Relaxed structures: Cmcm ZrSi(001) on R-3m PtCoO2(0001)

4 cells of ZrSi(001) on 11 of PtCoO2(0001), with [100] along [41-50]; the film is strained by +3.6% and −2.5% in the plane and +0.3% along its normal. The learned potential PET-MAD placed the film on the substrate, for up to three pairs of terminations. DFT then relaxed up to 6 Å on each side of the interface, with the rest of the substrate held and the rest of the film rigid, and the same atoms of each slab alone.

The interface (22 Co, 44 O, 22 Pt, 28 Si and 28 Zr atoms), relaxed in r2SCAN+rVV10:
144
Lattice="-1.4077 7.3145 0 -9.8537 -2.4382 0 0 0 38.4" pbc="T T F"
O -8.444 -1.626 7.506
O -9.851 0.813 7.506
O -7.036 0.813 7.506
O -4.221 0.813 7.506
O -1.405 0.813 7.506
O -8.444 3.251 7.506
O -5.628 3.251 7.506
O -2.813 3.251 7.506
O -7.036 5.689 7.506
O -4.221 5.689 7.506
O -1.405 5.689 7.506
Co -9.852 -0.814 8.376
Co -7.037 -0.814 8.376
Co -4.221 -0.814 8.376
Co -8.444 1.625 8.376
Co -5.629 1.625 8.376
Co -2.814 1.625 8.376
Co -9.852 4.063 8.376
Co -7.037 4.063 8.376
Co -4.221 4.063 8.376
Co -1.406 4.063 8.376
Co -2.814 6.501 8.376
O -8.444 -0.002 9.373
O -5.629 -0.002 9.373
O -2.814 -0.002 9.373
O -9.852 2.436 9.373
O -7.037 2.436 9.373
O -4.221 2.436 9.373
O -1.406 2.436 9.373
O -11.26 4.874 9.373
O -8.444 4.874 9.373
O -5.629 4.874 9.373
O -2.814 4.874 9.373
Pt -8.447 -0.001 11.343
Pt -5.631 -0.001 11.343
Pt -2.816 -0.001 11.343
Pt -9.854 2.437 11.343
Pt -7.039 2.437 11.343
Pt -4.223 2.437 11.343
Pt -1.408 2.437 11.343
Pt -8.447 4.875 11.343
Pt -5.631 4.875 11.343
Pt -2.816 4.875 11.343
Pt -1.408 7.313 11.343
O -9.839 -2.432 13.344
O -2.812 -0.002 13.336
O -9.859 2.441 13.334
O -7.041 2.421 13.342
O -4.234 2.435 13.334
O -1.407 2.433 13.33
O -5.645 4.879 13.346
O -2.82 4.89 13.332
O -8.44 -0.009 13.351
O -5.634 -0.019 13.354
O -8.441 4.879 13.357
Co -8.455 -1.614 14.341
Co -9.853 0.792 14.3
Co -7.018 0.81 14.333
Co -4.233 0.817 14.307
Co -1.392 0.82 14.306
Co -8.45 3.243 14.303
Co -5.64 3.225 14.314
Co -2.821 3.256 14.278
Co -7.044 5.68 14.343
Co -4.227 5.696 14.301
Co -1.41 5.694 14.301
O -2.8 1.633 15.222
O -4.229 4.068 15.236
O -1.43 4.071 15.232
O -9.861 -0.809 15.264
O -7.028 -0.806 15.349
O -4.206 -0.811 15.266
O -8.449 1.611 15.256
O -5.625 1.621 15.265
O -9.849 4.05 15.26
O -7.059 4.026 15.305
O -2.818 6.509 15.298
Pt -8.733 1.401 17.323
Pt -2.705 1.739 17.345
Pt -1.536 4.039 17.334
Pt -4.412 4.092 17.343
Pt -4.075 -0.659 17.378
Pt -7.138 3.829 17.434
Pt -9.874 3.981 17.374
Pt -6.8 -0.7 17.516
Pt -2.768 6.461 17.463
Pt -9.533 -1.079 18.629
Pt -4.947 1.796 18.766
Si -10.249 1.046 19.267
Si -5.172 -0.493 19.395
Si -5.876 3.884 19.373
Si -1.288 6.383 19.395
Zr -2.5 0.51 19.568
Zr -7.565 1.187 19.555
Zr -3.137 4.215 19.601
Zr -8.559 4.841 19.579
Zr -9.529 -1.222 21.485
Si -6.755 -0.524 21.544
Zr -4.944 1.821 21.536
Si -2.171 2.55 21.5
Si -7.471 3.171 21.49
Si -2.9 6.19 21.518
Zr -10.219 2.475 21.563
Zr -5.639 5.471 21.565
Si -5.243 -0.145 23.414
Zr -2.538 0.574 23.415
Zr -7.813 1.177 23.41
Si -0.67 2.901 23.393
Si -5.958 3.51 23.409
Zr -3.231 4.218 23.419
Zr -8.526 4.836 23.414
Si -1.385 6.584 23.402
Zr -9.512 -1.218 25.285
Si -6.795 -0.503 25.287
Zr -4.937 1.83 25.285
Zr -10.216 2.44 25.285
Si -2.22 2.544 25.287
Si -7.499 3.154 25.287
Zr -5.641 5.487 25.285
Si -2.924 6.202 25.287
Zr -2.559 0.561 27.145
Zr -7.838 1.171 27.145
Zr -3.263 4.218 27.145
Zr -8.542 4.828 27.145
Si -5.265 -0.148 27.15
Si -0.69 2.899 27.15
Si -5.969 3.509 27.15
Si -1.394 6.557 27.15
Si -6.785 -0.499 29.011
Si -2.21 2.549 29.011
Si -7.489 3.158 29.011
Si -2.914 6.206 29.011
Zr -9.511 -1.213 29.057
Zr -4.936 1.835 29.057
Zr -10.215 2.445 29.057
Zr -5.64 5.492 29.057
Zr -2.547 0.577 30.77
Zr -7.826 1.187 30.77
Zr -3.251 4.234 30.77
Zr -8.53 4.844 30.77
Si -5.433 -0.195 30.963
Si -0.858 2.853 30.963
Si -6.137 3.462 30.963
Si -1.562 6.51 30.963

The strained slab of Cmcm ZrSi(001) alone (28 Si and 28 Zr atoms), relaxed in r2SCAN+rVV10:
56
Lattice="-1.4077 7.3145 0 -9.8537 -2.4382 0 0 0 25.6" pbc="T T F"
Si -5.394 -0.197 7.099
Si -0.819 2.851 7.099
Si -6.098 3.46 7.099
Si -1.523 6.508 7.099
Zr -2.522 0.559 7.305
Zr -7.8 1.169 7.305
Zr -3.225 4.216 7.305
Zr -8.504 4.826 7.305
Zr -9.507 -1.233 9.005
Zr -4.932 1.814 9.005
Zr -10.211 2.424 9.005
Zr -5.636 5.472 9.005
Si -6.779 -0.515 9.058
Si -2.204 2.533 9.058
Si -7.482 3.142 9.058
Si -2.907 6.19 9.058
Si -5.235 -0.159 10.922
Zr -2.517 0.562 10.926
Zr -7.796 1.171 10.926
Si -0.66 2.888 10.922
Si -5.939 3.498 10.922
Zr -3.221 4.219 10.926
Zr -8.5 4.829 10.926
Si -1.364 6.546 10.922
Zr -9.489 -1.227 12.801
Si -6.772 -0.513 12.803
Zr -4.914 1.821 12.801
Zr -10.193 2.43 12.801
Si -2.197 2.535 12.803
Si -7.475 3.144 12.803
Zr -5.618 5.478 12.801
Si -2.9 6.192 12.803
Si -5.242 -0.158 14.666
Zr -2.536 0.552 14.66
Zr -7.815 1.161 14.66
Si -0.667 2.89 14.666
Si -5.946 3.499 14.666
Zr -3.24 4.209 14.66
Zr -8.519 4.818 14.66
Si -1.371 6.547 14.666
Si -6.762 -0.509 16.527
Si -2.187 2.539 16.527
Si -7.466 3.149 16.527
Si -2.891 6.196 16.527
Zr -9.488 -1.222 16.573
Zr -4.913 1.825 16.573
Zr -10.192 2.435 16.573
Zr -5.617 5.483 16.573
Zr -2.524 0.568 18.287
Zr -7.803 1.177 18.287
Zr -3.228 4.225 18.287
Zr -8.506 4.834 18.287
Si -5.41 -0.204 18.479
Si -0.835 2.843 18.479
Si -6.114 3.453 18.479
Si -1.539 6.501 18.479
